Relaxed structures from a DFT study of interstitial Zn in HfZrO4 (P21)

They can include metastable forms and reference structures, such as a clean host or a free molecule. Learned potentials proposed many of the starting structures, and made any amorphous part.

A periodic cell (Hf32O128ZnZr32, charge -2), relaxed in r2SCAN:
193
Lattice="10.1016 -10.1551 -0.0009 -10.1016 -10.1551 0.0009 -10.097 0 -10.5312" pbc="T T T"
Hf -13.967 -15.208 -10.353
Hf -8.909 -15.24 -10.378
Hf -19.052 -10.142 -10.377
Hf -13.961 -10.145 -10.355
Hf -8.939 -10.135 -10.353
Hf -3.911 -10.117 -10.35
Hf -13.968 -5.093 -10.324
Hf -8.915 -5.057 -10.347
O -12.975 -11.98 -9.858
O -7.873 -11.928 -9.853
O -2.842 -11.923 -9.853
O -7.882 -17.04 -9.84
O -12.942 -6.909 -9.802
O -2.854 -6.865 -9.838
O -7.903 -6.847 -9.823
O -7.89 -1.77 -9.825
O -10.275 -13.968 -9.352
O -5.236 -13.951 -9.324
O -15.332 -8.883 -9.33
O -10.254 -8.853 -9.322
O -5.266 -8.852 -9.299
O -0.207 -8.878 -9.34
O -10.264 -3.765 -9.318
O -5.241 -3.783 -9.327
O -10.262 -16.518 -9.161
O -10.282 -11.419 -9.189
O -5.184 -16.51 -9.079
O -15.343 -11.408 -9.137
O -5.214 -11.398 -9.143
O -0.17 -11.404 -9.104
O -10.28 -6.306 -9.115
O -5.232 -6.321 -9.127
O -7.956 -19.596 -8.616
O -13.014 -14.561 -8.594
O -7.919 -14.573 -8.622
O -2.871 -14.462 -8.617
O -12.993 -9.513 -8.582
O -2.92 -9.46 -8.593
O -7.933 -9.436 -8.608
O -7.927 -4.343 -8.601
Zr -8.921 -17.76 -8.065
Zr -13.971 -12.681 -8.077
Zr -8.872 -12.703 -8.116
Zr -3.858 -12.648 -8.067
Zr -3.87 -7.59 -8.05
Zr -8.896 -2.494 -8.052
Zr -13.873 -7.668 -7.983
Zr -8.93 -7.598 -8.049
Zr -11.269 -15.265 -7.779
Zr -16.363 -10.133 -7.755
Zr -6.198 -15.214 -7.734
Zr -6.239 -10.141 -7.712
Zr -1.191 -10.123 -7.732
Zr -6.217 -5.056 -7.717
Zr -11.257 -4.973 -7.734
Zr -11.25 -10.259 -7.641
O -12.174 -12.189 -7.279
O -7.08 -12.058 -7.255
O -2.091 -7.029 -7.266
O -7.218 -17.037 -7.201
O -2.134 -11.982 -7.2
O -7.193 -6.891 -7.19
O -12.254 -6.714 -7.193
O -7.177 -1.817 -7.178
O -9.908 -13.999 -6.672
O -4.833 -13.943 -6.669
O 0.185 -8.882 -6.675
O -15.119 -8.817 -6.681
O -9.95 -8.827 -6.659
O -9.889 -3.753 -6.654
O -4.869 -3.771 -6.661
O -9.594 -11.501 -6.637
O -4.86 -8.855 -6.648
O -9.871 -16.519 -6.487
O -14.909 -11.358 -6.467
O -4.809 -11.39 -6.459
O 0.212 -11.397 -6.457
O -9.876 -6.274 -6.477
O -4.826 -6.297 -6.46
O -4.837 -16.475 -6.433
O -12.638 -8.942 -6.079
O -7.229 -14.517 -5.952
O -2.181 -14.43 -5.952
O -7.252 -9.412 -5.982
O 2.816 -9.392 -5.963
O -2.07 -4.667 -5.992
O -7.239 -4.306 -5.959
O -2.18 -9.44 -5.946
Hf -6.282 -17.682 -5.451
Hf -11.326 -12.849 -5.479
Hf -6.204 -12.679 -5.454
Hf -1.179 -7.601 -5.452
Hf -11.284 -7.454 -5.457
Hf -1.163 -12.654 -5.423
Hf -6.207 -7.582 -5.438
Hf -6.176 -2.512 -5.427
Hf -8.949 -15.222 -5.104
Hf -3.87 -15.171 -5.086
Hf -8.957 -10.217 -5.141
Hf -3.875 -10.116 -5.078
Hf 1.171 -10.137 -5.085
Hf -14.209 -9.955 -5.08
Hf -8.897 -5.044 -5.08
Zn -11.708 -10.388 -5.018
Hf -3.827 -4.982 -5.037
O -3.097 -2.866 -4.71
O -7.842 -11.971 -4.566
O -2.84 -11.917 -4.556
O 2.235 -11.944 -4.56
O -7.897 -6.856 -4.573
O -2.88 -6.947 -4.599
O 2.153 -6.872 -4.562
O -2.813 -16.873 -4.499
O -5.238 -13.909 -4.051
O -0.192 -13.939 -4.067
O -10.471 -8.919 -4.106
O -5.259 -8.85 -4.053
O -0.207 -8.871 -4.069
O 4.693 -8.778 -4.009
O -5.386 -3.804 -3.984
O -0.232 -3.838 -4.026
O -0.166 -16.492 -3.86
O -5.262 -16.429 -3.874
O -5.221 -11.377 -3.858
O -0.173 -11.411 -3.856
O 4.962 -11.369 -3.883
O -0.197 -6.353 -3.861
O -5.253 -6.325 -3.879
O -10.133 -11.439 -3.785
O -7.974 -9.424 -3.372
O -7.953 -14.537 -3.348
O -2.888 -14.451 -3.322
O 2.122 -14.538 -3.309
O 2.123 -9.467 -3.308
O -2.906 -9.439 -3.314
O -3.087 -19.45 -3.24
O -3.037 -4.718 -3.12
Zr -3.892 -17.668 -2.764
Zr -8.893 -12.705 -2.766
Zr 1.195 -12.668 -2.793
Zr -3.867 -12.635 -2.79
Zr -8.913 -7.626 -2.804
Zr 1.176 -7.607 -2.787
Zr -3.858 -7.548 -2.814
Zr -3.876 -2.62 -2.825
Zr -6.238 -15.186 -2.46
Zr -1.188 -15.199 -2.47
Zr -6.243 -10.104 -2.48
Zr -1.185 -10.126 -2.466
Zr -6.244 -5.067 -2.455
Zr -11.391 -10.189 -2.425
Zr 3.864 -10.112 -2.428
Zr -1.184 -5.118 -2.424
O -2.165 -1.91 -1.973
O -2.174 -17.002 -1.89
O -2.145 -11.962 -1.919
O 2.922 -11.978 -1.935
O -7.21 -11.947 -1.91
O -2.113 -7.003 -1.898
O -7.223 -6.921 -1.922
O 2.884 -6.884 -1.922
O -4.87 -13.92 -1.395
O 0.177 -13.944 -1.409
O -9.936 -8.877 -1.413
O -4.865 -8.855 -1.409
O 0.181 -8.876 -1.394
O -4.863 -3.792 -1.366
O 0.185 -3.808 -1.376
O 5.197 -8.823 -1.349
O 0.195 -16.488 -1.211
O -4.888 -16.444 -1.181
O -4.861 -11.386 -1.204
O 0.223 -11.41 -1.22
O 5.24 -11.379 -1.202
O -4.869 -6.329 -1.177
O 0.205 -6.341 -1.184
O 0.148 -1.268 -1.149
O -2.196 -14.475 -0.691
O 2.85 -14.469 -0.699
O -7.259 -9.405 -0.702
O -2.172 -9.442 -0.664
O 2.838 -9.387 -0.697
O 7.863 -9.389 -0.684
O 2.841 -4.295 -0.701
O -2.171 -4.373 -0.639
Hf -1.175 -17.759 -0.184
Hf -6.214 -12.657 -0.165
Hf -1.159 -12.67 -0.174
Hf 3.905 -12.67 -0.172
Hf -6.203 -7.621 -0.153
Hf 3.869 -7.582 -0.151
Hf -1.159 -7.624 -0.135
Hf -1.181 -2.55 -0.146

A periodic cell (Hf16O64ZnZr16, charge -2), relaxed in r2SCAN:
97
Lattice="-0.0046 0 10.5321 10.0993 0 5.2652 -0.0023 10.1551 5.266" pbc="T T T"
O 2.165 0.995 1.728
Zr 1.136 2.611 2.466
O 2.837 3.327 3.363
O 0.179 1.263 3.82
O 0.192 6.335 3.89
O 5.48 1.454 3.988
O 0.106 3.793 4.128
O 2.855 0.7 4.439
O 7.923 0.659 4.585
O 2.802 5.854 4.599
Hf 3.87 2.522 5.03
Hf 1.177 0.014 5.38
Hf 6.18 0.018 5.532
Hf 1.138 5.039 5.453
O 2.192 3.233 5.943
O 7.208 3.272 5.971
O 2.248 8.517 6.025
O 4.784 1.288 6.487
O 9.84 1.31 6.465
O 4.831 6.358 6.483
O 4.832 3.831 6.666
O 2.167 0.677 7.148
O 7.171 0.715 7.196
O 2.092 5.71 7.189
O 7.191 5.776 7.183
Zr 1.179 2.518 7.723
Zr 1.108 7.661 7.737
Zr 6.204 7.667 7.715
Zr 6.182 2.585 7.752
Zr 3.259 9.71 7.903
Zr 8.937 0.02 8.035
Zr 3.846 0.038 8.07
Zr 3.813 5.133 8.085
Zr 8.875 5.091 8.117
O 8.069 8.138 8.548
O 2.89 3.228 8.595
O 7.895 3.226 8.629
O 2.95 7.803 8.603
O 0.117 1.272 9.095
O 5.203 1.295 9.122
O 0.168 6.343 9.175
O 5.253 6.375 9.163
O 5.216 3.834 9.342
O 0.166 3.807 9.35
O 0.124 8.874 9.351
O 5.064 8.919 9.408
O 7.881 0.704 9.76
O 2.805 0.773 9.791
O 7.887 5.829 9.848
O 2.9 5.666 9.94
Hf 8.919 7.622 10.347
Hf 3.828 2.559 10.383
Hf 3.849 7.569 10.426
Hf 8.801 2.463 10.47
Hf 1.089 0.066 10.678
Hf 1.134 5.089 10.713
Hf 6.17 5.179 10.677
O 2.145 3.337 11.22
O 7.23 3.514 11.199
O 2.163 8.347 11.202
O 7.184 8.327 11.188
O 10.024 1.279 11.66
O 5.034 1.383 11.694
O 9.868 6.352 11.736
O 4.827 6.394 11.798
O 9.817 8.919 11.833
O 4.773 3.908 11.909
O 9.889 3.789 11.993
O 4.851 8.909 11.977
O 7.595 1.3 12.18
O 2.104 5.823 12.475
O 7.162 5.804 12.489
Zr 6.214 2.795 12.921
Zr 6.229 7.648 13.021
Zr 1.122 7.657 13.003
Zn 6.034 0.07 13.318
Zr 8.905 5.112 13.346
Zr 3.803 5.154 13.366
O 7.955 8.307 13.832
O 7.885 3.362 13.936
O 2.875 8.324 13.867
O 5.2 6.4 14.424
O 5.168 3.906 14.584
O 0.219 8.893 14.563
O 5.251 8.926 14.569
O 7.863 5.84 15.11
Hf 8.871 2.547 15.605
Hf 3.855 7.646 15.604
Hf 8.908 7.609 15.638
Hf 6.226 10.15 15.942
Hf 6.189 5.093 15.994
O 7.232 8.365 16.442
O 9.863 6.373 17.035
O 4.737 8.838 17.065
O 9.859 3.844 17.208
O 9.892 8.908 17.167
Zr 8.787 10.097 18.55

A periodic cell (Hf16O64ZnZr16, charge +2), relaxed in HSE06:
97
Lattice="-0.0046 0 10.5321 10.0993 0 5.2652 -0.0023 10.1551 5.266" pbc="T T T"
O 2.176 0.697 1.957
Zr 1.185 2.542 2.535
Zr 3.863 0.009 2.824
O 2.895 3.277 3.337
O 0.143 1.266 3.793
O 5.236 1.293 3.864
O 0.164 6.373 3.869
O 0.185 3.821 4.056
O 7.888 0.764 4.55
O 2.846 5.856 4.549
O 2.851 0.771 4.556
Hf 3.909 2.556 5.076
Hf 6.206 0.01 5.444
Hf 1.142 5.15 5.403
O 2.195 3.33 5.894
O 7.201 3.327 5.978
O 2.192 8.26 6.045
O 10.016 1.301 6.351
O 4.867 1.292 6.488
O 4.824 6.364 6.51
O 4.829 3.824 6.684
O 2.176 0.747 7.141
O 7.26 0.798 7.151
O 2.12 5.742 7.219
O 7.2 5.818 7.203
Zr 1.151 2.562 7.425
Zr 6.216 2.574 7.721
Zr 1.17 7.582 7.808
Zr 6.21 7.631 7.768
Zr 3.842 0.045 8.072
Zr 3.83 5.096 8.077
Zr 8.907 5.097 8.058
O 2.822 3.179 8.642
O 7.918 3.282 8.582
O 2.852 8.354 8.648
O 7.897 8.367 8.632
O 0.155 1.336 8.992
O 5.219 1.304 9.138
O 5.2 6.366 9.143
O 0.152 6.348 9.17
O 5.258 3.856 9.304
O 0.158 8.876 9.342
O 5.218 8.902 9.348
O 0.193 3.822 9.383
O 7.883 0.744 9.804
O 2.828 5.83 9.827
O 7.901 5.836 9.825
O 2.801 0.809 9.903
Zn 1.48 2.368 9.984
Hf 8.867 2.557 10.316
Hf 4.093 2.59 10.416
Hf 3.858 7.625 10.385
Hf 8.877 7.62 10.382
Hf 6.234 5.13 10.719
Hf 1.184 10.121 10.658
Hf 1.134 5.195 10.762
O 7.205 3.285 11.222
O 2.314 3.368 11.32
O 2.169 8.346 11.267
O 7.226 8.391 11.277
O 9.927 1.285 11.631
O 4.893 1.284 11.764
O 4.851 6.374 11.767
O 9.889 6.374 11.769
O 9.857 3.845 11.885
O 4.901 3.843 11.954
O 4.839 8.921 11.974
O 9.921 8.877 11.999
O 7.246 0.759 12.447
O 7.221 5.833 12.463
O 2.158 5.86 12.477
Zr 6.249 2.563 13.016
Zr 1.164 7.664 13.034
Zr 6.205 7.651 13.02
Zr 8.899 0.009 13.322
Zr 3.846 5.103 13.343
Zr 8.89 5.108 13.344
Zr 8.881 10.154 13.327
O 7.932 3.291 13.874
O 7.892 8.372 13.902
O 2.812 8.446 13.953
O 5.207 6.381 14.408
O 5.244 3.842 14.587
O 0.14 8.9 14.627
O 5.216 8.924 14.594
O 7.88 5.839 15.095
Hf 8.796 2.533 15.64
Hf 3.892 7.626 15.636
Hf 8.879 7.639 15.651
Hf 6.192 5.124 15.986
Hf 6.238 10.144 15.986
Hf 1.206 9.951 16.058
O 7.216 8.369 16.537
O 9.868 6.393 17.046
O 9.958 3.829 17.233
O 4.849 8.902 17.225
O 9.91 8.917 17.233

A periodic cell (Hf16O64ZnZr16, charge +1, net moment 1 μB), relaxed in HSE06:
97
Lattice="-0.0046 0 10.5321 10.0993 0 5.2652 -0.0023 10.1551 5.266" pbc="T T T"
O 2.145 0.662 1.977
Zr 1.181 2.473 2.459
O 2.882 3.236 3.346
O 0.177 1.253 3.859
O 5.233 1.265 3.875
O 0.172 6.353 3.86
O 0.183 3.811 4.039
O 2.85 5.817 4.542
O 2.863 0.727 4.571
O 7.875 0.745 4.562
Hf 3.898 2.524 5.081
Hf 1.15 5.11 5.394
O 2.194 3.292 5.934
O 7.226 3.273 5.977
O 2.187 8.297 6.016
O 9.741 1.159 6.545
O 4.84 1.27 6.498
O 4.835 6.338 6.491
O 4.845 3.8 6.689
O 2.159 0.719 7.164
O 7.16 0.69 7.218
O 2.15 5.741 7.195
O 7.206 5.777 7.202
Zr 1.157 2.542 7.508
Zr 6.234 2.53 7.715
Zr 1.19 7.578 7.769
Zr 6.216 7.6 7.76
Zr 3.838 0.032 8.1
Zr 3.849 5.08 8.071
Zr 8.923 5.068 8.055
Zr 3.868 10.138 8.092
O 7.937 3.236 8.577
O 2.863 8.34 8.634
O 7.904 8.327 8.628
O 2.856 3.156 8.664
O 0.16 1.275 9.075
O 5.213 6.344 9.131
O 5.255 1.282 9.157
O 0.158 6.339 9.153
O 0.259 3.803 9.337
O 5.287 3.839 9.308
O 0.158 8.86 9.339
O 5.221 8.879 9.343
O 7.901 0.713 9.838
O 7.923 5.797 9.821
O 2.83 5.851 9.791
O 2.856 0.768 9.899
Zn 1.539 2.397 10.106
Hf 8.903 2.534 10.323
Hf 4.136 2.573 10.421
Hf 3.862 7.613 10.383
Hf 8.898 7.598 10.386
Hf 6.26 5.102 10.727
Hf 1.168 5.203 10.748
Hf 1.171 10.119 10.673
Hf 6.201 10.139 10.728
O 7.239 3.252 11.232
O 2.16 8.331 11.247
O 2.464 3.531 11.336
O 7.216 8.34 11.258
O 9.911 1.272 11.7
O 4.854 6.332 11.745
O 4.894 1.259 11.783
O 9.904 6.332 11.757
O 9.88 3.819 11.889
O 4.975 3.812 11.983
O 9.912 8.823 11.996
O 4.83 8.889 11.973
O 7.234 0.704 12.468
O 7.241 5.805 12.464
O 2.166 5.886 12.473
Zr 6.282 2.521 13.042
Zr 6.192 7.619 13.016
Zr 1.166 7.663 13.037
Zr 3.826 5.045 13.315
Zr 8.911 5.082 13.344
Zr 8.877 10.13 13.359
O 7.969 3.256 13.886
O 7.885 8.307 13.902
O 2.835 8.403 13.921
O 5.203 6.337 14.386
O 5.247 3.801 14.598
O 0.143 8.88 14.626
O 5.217 8.891 14.601
O 7.896 5.793 15.101
Hf 3.862 7.607 15.631
Hf 8.886 7.611 15.642
Hf 8.873 2.503 15.665
Hf 6.2 5.084 15.979
Hf 6.234 10.118 15.992
Hf 1.126 10.047 16.068
O 7.218 8.332 16.529
O 9.874 6.369 17.043
O 9.972 3.804 17.185
O 4.857 8.875 17.229
O 9.902 8.899 17.229
Zr 8.896 10.132 18.609

A periodic cell (Hf16O64ZnZr16), relaxed in HSE06:
97
Lattice="-0.0046 0 10.5321 10.0993 0 5.2652 -0.0023 10.1551 5.266" pbc="T T T"
O 2.122 0.603 2.01
Zr 1.165 2.439 2.409
O 2.87 3.181 3.344
O 0.178 1.259 3.861
O 5.232 1.256 3.881
O 0.177 6.369 3.865
O 0.178 3.824 4.043
O 2.849 5.772 4.529
O 2.876 0.708 4.585
O 7.857 0.743 4.559
Hf 3.886 2.515 5.092
Hf 1.152 5.095 5.402
O 2.194 3.277 5.967
O 7.238 3.257 5.973
O 2.186 8.294 5.988
O 4.832 1.265 6.503
O 4.839 6.328 6.474
O 9.653 1.143 6.59
O 4.847 3.794 6.703
O 2.148 0.706 7.18
O 7.125 0.661 7.239
O 2.161 5.75 7.186
O 7.203 5.768 7.197
Zr 1.145 2.526 7.566
Zr 6.248 2.524 7.708
Zr 1.198 7.605 7.738
Zr 6.216 7.591 7.748
Zr 3.842 0.023 8.111
Zr 3.853 5.085 8.07
Zr 8.926 5.081 8.061
Zr 3.871 10.129 8.094
O 7.935 3.241 8.579
O 2.874 8.338 8.621
O 7.91 8.311 8.622
O 2.84 3.138 8.724
O 0.102 1.264 9.031
O 5.212 6.337 9.115
O 0.156 6.365 9.146
O 5.278 1.286 9.168
O 0.275 3.835 9.327
O 5.277 3.835 9.32
O 0.157 8.872 9.328
O 5.23 8.873 9.335
O 7.902 0.707 9.848
O 7.929 5.8 9.824
O 2.817 5.894 9.761
O 2.929 0.672 9.881
Zn 1.535 2.504 10.257
Hf 8.921 2.539 10.322
Hf 4.128 2.557 10.422
Hf 3.86 7.621 10.376
Hf 8.916 7.614 10.39
Hf 6.279 5.086 10.728
Hf 1.168 10.136 10.669
Hf 6.201 10.134 10.733
Hf 1.177 5.26 10.758
O 7.262 3.244 11.236
O 2.149 8.343 11.229
O 7.217 8.332 11.25
O 2.59 3.747 11.389
O 9.909 1.279 11.697
O 4.848 6.305 11.713
O 4.875 1.25 11.796
O 9.908 6.334 11.755
O 9.891 3.817 11.907
O 5.026 3.788 11.997
O 9.914 8.834 11.975
O 4.827 8.866 11.963
O 7.214 0.7 12.462
O 7.245 5.798 12.461
O 2.154 5.959 12.481
Zr 6.179 7.594 13.011
Zr 1.152 7.699 13.039
Zr 6.299 2.514 13.065
Zr 3.769 4.983 13.252
Zr 8.922 5.091 13.346
Zr 8.866 10.119 13.368
O 7.976 3.268 13.897
O 7.88 8.287 13.892
O 2.851 8.372 13.895
O 5.19 6.311 14.354
O 5.231 3.781 14.607
O 0.149 8.903 14.617
O 5.227 8.872 14.593
O 7.894 5.795 15.103
Hf 3.849 7.585 15.606
Hf 8.884 7.621 15.629
Hf 8.93 2.492 15.667
Hf 6.198 5.066 15.961
Hf 1.13 10.143 16.048
Hf 6.217 10.117 15.984
O 7.219 8.336 16.526
O 9.859 6.396 17.049
O 9.972 3.84 17.183
O 4.859 8.866 17.223
O 9.891 8.917 17.208
Zr 8.877 10.129 18.597

A periodic cell (Hf16O64ZnZr16, charge -1, net moment 1 μB), relaxed in HSE06:
97
Lattice="-0.0046 0 10.5321 10.0993 0 5.2652 -0.0023 10.1551 5.266" pbc="T T T"
O 2.052 0.533 1.968
Zr 1.007 2.488 2.523
Zr 3.889 0.038 2.853
O 2.522 3.829 3.568
O 0.203 6.309 3.8
O 0.169 1.219 3.943
O 5.469 1.181 3.983
O 0.04 3.8 4.113
O 2.897 0.68 4.631
O 7.999 0.683 4.591
Hf 3.911 2.478 5.048
Hf 1.294 4.975 5.328
O 7.238 3.264 5.947
O 2.215 3.192 5.987
O 2.2 8.355 5.964
O 9.851 1.248 6.495
O 4.863 1.278 6.474
O 4.879 6.383 6.483
O 4.885 3.832 6.657
O 2.15 0.693 7.214
O 7.226 0.691 7.206
O 2.192 5.751 7.155
O 7.224 5.793 7.189
Zr 1.171 2.531 7.727
Zr 6.236 2.549 7.698
Zr 1.205 7.596 7.696
Zr 6.243 7.631 7.752
Zr 3.874 0.003 8.027
Zr 3.89 5.106 8.032
Zr 8.906 5.061 8.062
O 7.897 3.237 8.602
O 2.892 3.261 8.57
O 2.88 8.287 8.612
O 7.948 8.32 8.607
O 0.208 1.271 9.14
O 5.226 1.291 9.059
O 0.2 6.331 9.096
O 5.245 6.347 9.126
O 0.215 3.802 9.309
O 5.266 3.828 9.289
O 0.201 8.861 9.322
O 5.238 8.859 9.336
O 2.877 0.724 9.819
O 7.907 0.732 9.813
O 2.882 5.781 9.807
O 7.897 5.805 9.816
Hf 3.899 2.534 10.207
Hf 8.874 2.526 10.403
Hf 3.864 7.608 10.351
Hf 8.972 7.573 10.357
Hf 1.198 5.061 10.707
Hf 6.226 5.092 10.712
Hf 1.164 10.141 10.72
Hf 6.273 10.128 10.723
O 2.213 3.224 11.24
O 7.277 8.302 11.233
O 2.203 8.37 11.239
O 7.198 3.292 11.259
O 4.937 1.27 11.635
O 9.964 6.298 11.683
O 9.898 1.262 11.773
O 4.894 6.387 11.758
O 9.936 3.782 11.949
O 4.769 3.854 11.933
O 9.905 8.846 11.931
O 4.899 8.896 11.939
O 2.229 5.907 12.382
O 7.257 0.712 12.461
O 7.243 5.798 12.459
Zn 3.512 2.59 12.915
Zr 6.204 2.502 13.026
Zr 1.196 7.636 12.995
Zr 6.275 7.646 12.982
Zr 8.948 5.061 13.307
Zr 8.94 10.138 13.334
Zr 3.863 5.308 13.418
O 7.928 3.253 13.881
O 2.923 8.346 13.852
O 7.946 8.333 13.883
O 5.296 6.43 14.433
O 5.201 3.873 14.574
O 0.216 8.862 14.586
O 5.27 8.941 14.57
O 7.938 5.792 15.089
O 2.885 6.029 15.13
Hf 8.929 2.538 15.612
Hf 8.947 7.59 15.624
Hf 3.917 7.725 15.668
Hf 6.236 5.094 15.966
Hf 6.268 10.138 15.959
Hf 1.18 10.15 15.992
O 7.254 8.328 16.502
O 9.936 6.347 16.992
O 9.894 3.836 17.16
O 4.897 8.92 17.23
O 9.923 8.881 17.209
Zr 8.933 10.151 18.624

A periodic cell (Hf16O64ZnZr16, charge -2), relaxed in HSE06:
97
Lattice="-0.0046 0 10.5321 10.0993 0 5.2652 -0.0023 10.1551 5.266" pbc="T T T"
O 1.941 0.36 2.025
Zr 1.129 2.476 2.426
Zr 3.861 0.034 2.827
O 2.553 3.796 3.539
O 0.201 6.315 3.794
O 0.193 1.266 3.91
O 5.511 1.17 4.026
O 0.068 3.805 4.082
O 2.912 0.691 4.622
O 8.024 0.674 4.606
Hf 3.957 2.488 5.045
Hf 1.295 4.971 5.325
Hf 1.178 0.01 5.441
O 2.177 8.306 5.934
O 2.227 3.199 5.976
O 7.239 3.262 5.97
O 4.872 1.278 6.505
O 9.871 1.262 6.481
O 4.875 6.382 6.484
O 4.902 3.836 6.685
O 2.159 0.695 7.223
O 7.241 0.697 7.219
O 2.186 5.745 7.162
O 7.226 5.799 7.211
Zr 1.182 2.548 7.723
Zr 6.218 2.548 7.737
Zr 1.205 7.613 7.682
Zr 6.233 7.633 7.756
Zr 3.883 0.016 8.048
Zr 8.973 0.006 8.066
Zr 3.881 5.086 8.052
Zr 8.919 5.056 8.057
O 2.896 3.244 8.565
O 7.892 3.244 8.619
O 2.888 8.267 8.604
O 7.945 8.317 8.605
O 0.218 1.283 9.133
O 5.217 1.288 9.095
O 5.244 6.342 9.125
O 0.178 6.364 9.077
O 0.181 3.839 9.264
O 5.237 3.817 9.333
O 0.2 8.885 9.319
O 5.232 8.861 9.331
O 7.931 0.738 9.815
O 2.87 5.802 9.8
O 7.894 5.791 9.828
O 2.87 0.695 9.878
Hf 3.821 2.518 10.314
Hf 3.868 7.609 10.349
Hf 8.958 7.56 10.35
Hf 8.897 2.544 10.389
Hf 1.169 5.093 10.675
Hf 6.221 5.067 10.715
Hf 6.284 10.129 10.742
O 2.032 3.299 11.067
O 7.261 8.287 11.225
O 2.203 8.381 11.226
O 7.214 3.296 11.27
O 4.997 1.261 11.667
O 9.965 6.295 11.672
O 9.915 1.273 11.759
O 4.891 6.378 11.751
O 9.938 3.789 11.925
O 9.864 8.831 11.911
O 4.895 8.898 11.95
O 4.731 3.838 11.952
O 2.228 5.914 12.38
O 7.289 0.69 12.462
O 7.234 5.805 12.466
Zn 3.598 2.537 12.958
Zr 6.211 2.484 13.05
Zr 1.2 7.637 12.983
Zr 6.275 7.645 12.986
Zr 8.942 5.063 13.296
Zr 8.947 0.001 13.357
Zr 3.869 5.288 13.407
O 7.93 3.275 13.904
O 2.919 8.355 13.85
O 7.941 8.356 13.881
O 5.287 6.438 14.428
O 5.245 3.908 14.613
O 0.21 8.853 14.576
O 5.272 8.941 14.573
O 7.936 5.815 15.093
O 2.885 6.012 15.12
Hf 8.93 2.559 15.61
Hf 8.941 7.61 15.618
Hf 3.919 7.713 15.657
Hf 6.249 5.103 15.984
Hf 1.151 10.114 15.985
Hf 6.284 10.143 15.956
O 7.246 8.323 16.503
O 9.914 6.366 16.996
O 9.861 3.835 17.159
O 4.883 8.917 17.219
O 9.93 8.894 17.201

A periodic cell (Hf16O64ZnZr16, charge +2), relaxed in DD-RSH-CAM:
97
Lattice="-0.0046 0 10.5321 10.0993 0 5.2652 -0.0023 10.1551 5.266" pbc="T T T"
O 0.089 1.395 0.893
O 2.224 0.699 1.947
Zr 1.193 2.53 2.514
O 2.885 3.29 3.33
O 0.08 1.25 3.67
O 5.231 1.277 3.837
O 0.157 6.369 3.878
O 0.172 3.808 4.084
O 2.834 0.805 4.532
O 7.875 0.772 4.527
O 2.827 5.873 4.535
Hf 3.916 2.543 5.069
Hf 1.137 5.144 5.41
O 2.235 3.365 5.885
O 7.207 3.35 6.003
O 2.237 8.251 6.1
O 4.905 1.279 6.459
O 4.843 6.345 6.498
O 4.84 3.81 6.707
O 2.228 0.746 7.105
O 7.322 0.848 7.114
O 2.135 5.776 7.21
O 7.229 5.848 7.186
Zr 1.191 2.521 7.384
Zr 6.213 2.566 7.73
Zr 1.169 7.571 7.831
Zr 6.219 7.607 7.789
Zr 3.854 0.018 8.066
Zr 3.811 5.069 8.075
Zr 8.91 5.093 8.069
Zr 3.865 10.147 8.096
O 2.762 3.22 8.635
O 7.876 3.329 8.611
O 2.805 8.403 8.708
O 7.875 8.392 8.665
O 0.092 1.386 8.835
O 5.188 1.288 9.104
O 5.176 6.345 9.123
O 0.14 6.339 9.168
O 5.22 3.835 9.322
O 0.122 8.853 9.384
O 5.208 8.88 9.386
O 0.113 3.845 9.467
O 7.837 0.765 9.785
O 2.803 5.853 9.815
O 7.873 5.88 9.82
O 2.774 0.852 9.876
Zn 1.38 2.354 9.995
Hf 8.864 2.54 10.3
Hf 4.043 2.568 10.415
Hf 3.859 7.594 10.391
Hf 8.876 7.626 10.391
Hf 1.22 10.073 10.639
Hf 6.238 5.102 10.713
Hf 6.221 10.151 10.706
Hf 1.132 5.183 10.771
O 7.231 3.31 11.238
O 2.306 3.382 11.303
O 2.205 8.351 11.316
O 7.266 8.425 11.329
O 9.998 1.274 11.509
O 4.908 1.272 11.733
O 4.87 6.356 11.754
O 9.894 6.387 11.771
O 9.885 3.837 11.917
O 4.899 3.822 11.96
O 4.864 8.903 12.009
O 9.963 8.915 12.032
O 7.278 0.798 12.418
O 7.235 5.841 12.457
O 2.178 5.88 12.475
Zr 6.243 2.554 13.001
Zr 6.202 7.615 13.028
Zr 1.171 7.661 13.058
Zr 8.895 0.001 13.304
Zr 3.837 5.08 13.339
Zr 8.893 5.09 13.349
Zr 8.825 10.087 13.354
O 7.885 3.323 13.888
O 7.853 8.371 13.949
O 2.777 8.49 14.012
O 5.191 6.362 14.396
O 5.228 3.833 14.6
O 5.205 8.9 14.623
O 0.131 8.914 14.654
O 7.859 5.857 15.088
Hf 8.756 2.531 15.621
Hf 3.9 7.592 15.652
Hf 8.871 7.607 15.683
Hf 6.195 5.107 15.989
Hf 1.281 9.911 16.05
Hf 6.233 10.128 15.993
O 7.244 8.398 16.577
O 9.886 6.396 17.055
O 9.964 3.845 17.297
O 4.872 8.88 17.262
O 9.945 8.914 17.27
